Tetragonal Pd6PTe2 from first principles

Pd6PTe2 was derived from Pd6SbTe2 (I4mm; itself a constructed crystal) by replacing Sb by P.

r2SCAN: meta-GGA DFT (our DFT code), gave the structure
HSE06: hybrid DFT (our DFT code), relaxed for itself
PBEsol: plane-wave DFT (our DFT code), relaxed for itself

Computing times, on virtual CPUs of a shared AMD EPYC server
Method | k-points | One run
r2SCAN (our DFT code) | 8×8×8 | 2 min on 1 CPU
r2SCAN (VASP) | 8×8×8 | not given
PBEsol (our DFT code) | 8×8×8 | 76 s on 1 CPU
TM (VASP) | 8×8×8 | not given
r2SCAN+rVV10+SOC (our DFT code) | 8×8×8 | 2.1 min on 2 CPUs
HSE06 (our DFT code) | 8×8×8 | 66 s on 16 CPUs
HSE12 (our DFT code) | 8×8×8 | 1.8 min on 16 CPUs
One run is the wall time to compute the 9-atom cell from scratch, at fixed geometry with those k-points, plus any analysis of its bands, orbitals and charges, which differs between methods.

A machine-learned potential finds that this structure, once disturbed, distorts and gains at least 112 meV per atom. The formation energy's elemental references include orthorhombic P. HSE06 tends to make a metal's bands too wide and its moments too large, so a GGA is often nearer to measurement. The density of states is a broadened average over interpolated bands, and can be 20% or more from the value at the Fermi level itself.

The crystal is tetragonal (I4mm). Its primitive cell in extended XYZ format, in Å:
9
Lattice="-4.0786 0 0 0 -4.0786 0 -2.0393 2.0393 9.8976" pbc="T T T"
Pd -2.039 -2.039 9.893
Pd -2.039 -2.039 3.865
Pd -4.079 -2.039 8.132
Pd -2.039 0 8.132
Pd -4.079 -2.039 1.768
Pd -2.039 0 1.768
P -2.039 -2.039 0.194
Te -2.039 -2.039 6.488
Te -4.079 0 3.618

Formation energy (eV/atom): r2SCAN gives −0.246, HSE06 gives −0.383, PBEsol gives −0.259
Volume per atom (Å³): r2SCAN gives 18.29, HSE06 gives 18.14, PBEsol gives 17.68
Density of states at E_F (states/eV per atom): r2SCAN gives 0.55, HSE06 gives 0.36, PBEsol gives 0.65
Highest phonon at Γ (cm⁻¹): PBEsol gives 222

It has no band gap in r2SCAN. It has none in HSE06 or HSE12 either.

At 0 K, PBEsol finds it unstable, with imaginary vibration at the zone centre (down to 88i cm⁻¹).